Relaxed structures from a DFT study of MoO2(HBr)(NH)Br adsorbed on Mo/N-terminated β-Mo2N(001)

They can include metastable forms and reference structures, such as a clean host or a free molecule. Learned potentials proposed many of the starting structures, and made any amorphous part.

A slab (Br2H2Mo73N37O2), relaxed in rev-vdW-DF2 with the first 72 atoms held:
116
Lattice="12.0037 0 0 -3.0009 9.0027 0 0 0 27.5" pbc="T T F"
Mo 1.511 1.5 6
Mo 7.512 1.5 6
Mo -1.49 4.501 6
Mo 4.511 4.501 6
Mo 1.51 7.502 6
Mo 7.512 7.502 6
N 0.01 0 6.094
N 6.012 0 6.094
N 3.011 3.001 6.094
N 9.013 3.001 6.094
N 0.01 6.002 6.094
N 6.012 6.002 6.094
Mo 4.511 1.5 6.189
Mo 10.513 1.5 6.189
Mo 1.511 4.501 6.189
Mo 7.512 4.501 6.189
Mo -1.49 7.502 6.189
Mo 4.511 7.502 6.189
Mo 3.011 0 7.997
Mo 9.013 0 7.997
Mo 0.01 3.001 7.997
Mo 6.012 3.001 7.997
Mo 3.011 6.002 7.997
Mo 9.013 6.002 7.997
N 1.511 1.5 8.091
N 7.512 1.5 8.091
N -1.49 4.501 8.091
N 4.511 4.501 8.091
N 1.51 7.502 8.091
N 7.512 7.502 8.091
Mo 0.01 0 8.185
Mo 6.012 0 8.185
Mo 3.011 3.001 8.185
Mo 9.013 3.001 8.185
Mo 0.01 6.002 8.185
Mo 6.012 6.002 8.185
Mo 4.511 1.5 9.993
Mo 10.513 1.5 9.993
Mo 1.511 4.501 9.993
Mo 7.512 4.501 9.993
Mo -1.49 7.502 9.993
Mo 4.511 7.502 9.993
N 3.011 0 10.088
N 9.013 0 10.088
N 0.01 3.001 10.088
N 6.012 3.001 10.088
N 3.011 6.002 10.088
N 9.013 6.002 10.088
Mo 1.511 1.5 10.182
Mo 7.512 1.5 10.182
Mo -1.49 4.501 10.182
Mo 4.511 4.501 10.182
Mo 1.51 7.502 10.182
Mo 7.512 7.502 10.182
Mo 0.01 0 11.99
Mo 6.012 0 11.99
Mo 3.011 3.001 11.99
Mo 9.013 3.001 11.99
Mo 0.01 6.002 11.99
Mo 6.012 6.002 11.99
N 4.511 1.5 12.084
N 10.513 1.5 12.084
N 1.511 4.501 12.084
N 7.512 4.501 12.084
N -1.49 7.502 12.084
N 4.511 7.502 12.084
Mo 3.011 0 12.178
Mo 9.013 0 12.178
Mo 0.01 3.001 12.178
Mo 6.012 3.001 12.178
Mo 3.011 6.002 12.178
Mo 9.013 6.002 12.178
N 3.011 2.998 14.027
N 9.023 3.008 14.045
N 0.001 6.002 14.04
N 6.015 5.999 14.05
N 3.022 8.985 14.026
N 0.002 0.014 14.055
Mo 7.537 1.498 14.091
Mo -1.484 4.502 14.148
Mo 4.486 4.49 14.128
Mo 1.483 7.488 14.118
Mo 1.522 1.538 14.168
Mo 4.503 1.483 14.242
Mo 4.533 7.512 14.242
Mo 7.507 7.505 14.162
Mo 10.488 1.47 14.265
Mo 1.503 4.506 14.265
Mo 7.539 4.498 14.266
Mo -1.5 7.509 14.262
Mo 6.013 3.017 15.934
Mo 3.004 0.006 15.962
Mo 5.96 0.024 16.004
Mo 9.031 0.026 15.981
Mo 3.02 5.985 16.044
Mo 6.075 5.975 16.037
Mo 9.024 5.985 15.987
Mo -2.984 8.954 16.048
Mo 8.991 2.876 16.093
Mo 0.044 3.04 16.093
N 7.429 1.475 16.184
Mo 2.963 3.059 16.154
N 4.578 4.49 16.241
N 10.449 4.484 16.243
Mo 0.085 5.96 16.194
N 1.491 7.56 16.242
N 1.514 1.453 16.277
N 7.518 7.489 16.324
Mo 1.614 4.731 18.026
O 2.996 5.925 18.057
O 0.147 5.902 18.156
N 3.041 3.107 18.293
Br 9.27 1.061 18.366
Br -0.021 2.85 18.744
H 3.939 3.397 18.692
H 2.727 2.264 18.779

A slab (Br2H2Mo73N37O2), relaxed in rev-vdW-DF2 with the first 72 atoms held:
116
Lattice="12.0037 0 0 -3.0009 9.0027 0 0 0 27.5" pbc="T T F"
Mo 1.511 1.5 6
Mo 7.512 1.5 6
Mo -1.49 4.501 6
Mo 4.511 4.501 6
Mo 1.51 7.502 6
Mo 7.512 7.502 6
N 0.01 0 6.094
N 6.012 0 6.094
N 3.011 3.001 6.094
N 9.013 3.001 6.094
N 0.01 6.002 6.094
N 6.012 6.002 6.094
Mo 4.511 1.5 6.189
Mo 10.513 1.5 6.189
Mo 1.511 4.501 6.189
Mo 7.512 4.501 6.189
Mo -1.49 7.502 6.189
Mo 4.511 7.502 6.189
Mo 3.011 0 7.997
Mo 9.013 0 7.997
Mo 0.01 3.001 7.997
Mo 6.012 3.001 7.997
Mo 3.011 6.002 7.997
Mo 9.013 6.002 7.997
N 1.511 1.5 8.091
N 7.512 1.5 8.091
N -1.49 4.501 8.091
N 4.511 4.501 8.091
N 1.51 7.502 8.091
N 7.512 7.502 8.091
Mo 0.01 0 8.185
Mo 6.012 0 8.185
Mo 3.011 3.001 8.185
Mo 9.013 3.001 8.185
Mo 0.01 6.002 8.185
Mo 6.012 6.002 8.185
Mo 4.511 1.5 9.993
Mo 10.513 1.5 9.993
Mo 1.511 4.501 9.993
Mo 7.512 4.501 9.993
Mo -1.49 7.502 9.993
Mo 4.511 7.502 9.993
N 3.011 0 10.088
N 9.013 0 10.088
N 0.01 3.001 10.088
N 6.012 3.001 10.088
N 3.011 6.002 10.088
N 9.013 6.002 10.088
Mo 1.511 1.5 10.182
Mo 7.512 1.5 10.182
Mo -1.49 4.501 10.182
Mo 4.511 4.501 10.182
Mo 1.51 7.502 10.182
Mo 7.512 7.502 10.182
Mo 0.01 0 11.99
Mo 6.012 0 11.99
Mo 3.011 3.001 11.99
Mo 9.013 3.001 11.99
Mo 0.01 6.002 11.99
Mo 6.012 6.002 11.99
N 4.511 1.5 12.084
N 10.513 1.5 12.084
N 1.511 4.501 12.084
N 7.512 4.501 12.084
N -1.49 7.502 12.084
N 4.511 7.502 12.084
Mo 3.011 0 12.178
Mo 9.013 0 12.178
Mo 0.01 3.001 12.178
Mo 6.012 3.001 12.178
Mo 3.011 6.002 12.178
Mo 9.013 6.002 12.178
N 9.004 3.01 14.029
N 0.027 5.992 14.05
N 5.994 6.013 14.047
N -2.99 8.999 14.022
N 6.013 0.004 14.057
Mo 1.5 1.49 14.1
Mo 7.529 1.516 14.132
N 3.014 3.001 14.05
Mo 10.501 4.487 14.107
Mo 7.533 7.503 14.102
Mo 10.532 1.497 14.247
Mo 4.502 4.505 14.162
Mo 1.522 7.496 14.164
Mo 4.519 1.509 14.265
Mo 1.536 4.518 14.259
Mo 7.513 4.531 14.256
Mo -1.505 7.47 14.259
Mo 4.479 7.487 14.258
Mo 3.023 0.003 15.96
Mo 3.049 3.018 16.046
Mo 5.998 3.003 15.975
Mo 0.012 6.048 16.038
Mo 3.008 6.006 15.972
Mo 5.989 5.986 16.037
Mo 9.012 5.995 15.964
Mo 9.053 2.967 16.101
Mo 2.953 8.993 16.05
Mo 11.947 0.04 16.154
Mo 9.038 0.067 16.184
N 1.585 1.48 16.213
N 7.44 1.52 16.23
Mo -0.044 2.958 16.164
N -1.484 4.554 16.213
N 7.513 7.435 16.23
N 4.499 4.52 16.36
N 1.514 7.488 16.369
Mo 10.643 1.408 18.046
O 11.959 0.075 18.104
O -0.168 2.916 18.103
N 9.062 0.205 18.191
Br 8.737 3.352 18.646
H 8.187 0.22 18.726
H 6.948 8.942 20.059
Br 10.622 0.839 21

A slab (Br2H2Mo73N37O2), relaxed in rev-vdW-DF2 with the first 72 atoms held:
116
Lattice="12.0037 0 0 -3.0009 9.0027 0 0 0 27.5" pbc="T T F"
Mo 1.511 1.5 6
Mo 7.512 1.5 6
Mo -1.49 4.501 6
Mo 4.511 4.501 6
Mo 1.51 7.502 6
Mo 7.512 7.502 6
N 0.01 0 6.094
N 6.012 0 6.094
N 3.011 3.001 6.094
N 9.013 3.001 6.094
N 0.01 6.002 6.094
N 6.012 6.002 6.094
Mo 4.511 1.5 6.189
Mo 10.513 1.5 6.189
Mo 1.511 4.501 6.189
Mo 7.512 4.501 6.189
Mo -1.49 7.502 6.189
Mo 4.511 7.502 6.189
Mo 3.011 0 7.997
Mo 9.013 0 7.997
Mo 0.01 3.001 7.997
Mo 6.012 3.001 7.997
Mo 3.011 6.002 7.997
Mo 9.013 6.002 7.997
N 1.511 1.5 8.091
N 7.512 1.5 8.091
N -1.49 4.501 8.091
N 4.511 4.501 8.091
N 1.51 7.502 8.091
N 7.512 7.502 8.091
Mo 0.01 0 8.185
Mo 6.012 0 8.185
Mo 3.011 3.001 8.185
Mo 9.013 3.001 8.185
Mo 0.01 6.002 8.185
Mo 6.012 6.002 8.185
Mo 4.511 1.5 9.993
Mo 10.513 1.5 9.993
Mo 1.511 4.501 9.993
Mo 7.512 4.501 9.993
Mo -1.49 7.502 9.993
Mo 4.511 7.502 9.993
N 3.011 0 10.088
N 9.013 0 10.088
N 0.01 3.001 10.088
N 6.012 3.001 10.088
N 3.011 6.002 10.088
N 9.013 6.002 10.088
Mo 1.511 1.5 10.182
Mo 7.512 1.5 10.182
Mo -1.49 4.501 10.182
Mo 4.511 4.501 10.182
Mo 1.51 7.502 10.182
Mo 7.512 7.502 10.182
Mo 0.01 0 11.99
Mo 6.012 0 11.99
Mo 3.011 3.001 11.99
Mo 9.013 3.001 11.99
Mo 0.01 6.002 11.99
Mo 6.012 6.002 11.99
N 4.511 1.5 12.084
N 10.513 1.5 12.084
N 1.511 4.501 12.084
N 7.512 4.501 12.084
N -1.49 7.502 12.084
N 4.511 7.502 12.084
Mo 3.011 0 12.178
Mo 9.013 0 12.178
Mo 0.01 3.001 12.178
Mo 6.012 3.001 12.178
Mo 3.011 6.002 12.178
Mo 9.013 6.002 12.178
N 9.003 3.006 14.022
N 0.025 5.989 14.049
N -2.986 8.999 14.027
N 6.01 0.001 14.057
Mo 1.506 1.481 14.092
Mo 7.52 1.52 14.11
N 3.013 3.002 14.051
Mo 10.496 4.491 14.091
N 6 6.019 14.055
Mo 7.538 7.516 14.137
Mo 10.52 1.497 14.244
Mo 4.5 4.508 14.165
Mo 1.527 7.491 14.164
Mo 4.515 1.506 14.267
Mo 1.542 4.521 14.259
Mo 7.515 4.535 14.254
Mo -1.5 7.469 14.261
Mo 4.483 7.485 14.261
Mo 3.022 0.002 15.96
Mo 3.056 3.013 16.045
Mo 6.002 3 15.97
Mo 0.015 6.048 16.039
Mo 3.01 6.003 15.975
Mo 5.997 5.979 16.043
Mo 9.016 5.991 15.966
Mo 2.961 8.99 16.05
Mo 11.935 0.032 16.12
Mo 9.063 2.974 16.09
Mo 9.028 0.05 16.154
N 1.579 1.471 16.204
N 7.448 1.523 16.208
Mo -0.033 2.951 16.217
N -1.476 4.553 16.201
N 7.523 7.436 16.265
N 4.503 4.516 16.362
N 1.519 7.488 16.367
Mo 10.525 1.452 18.103
O -0.105 2.934 18.084
O 0.059 0.106 18.164
N 9.105 0.176 18.164
Br 8.747 3.384 18.612
H 8.95 8.422 18.848
H 5.488 8.775 18.878
Br 10.709 1.236 20.652
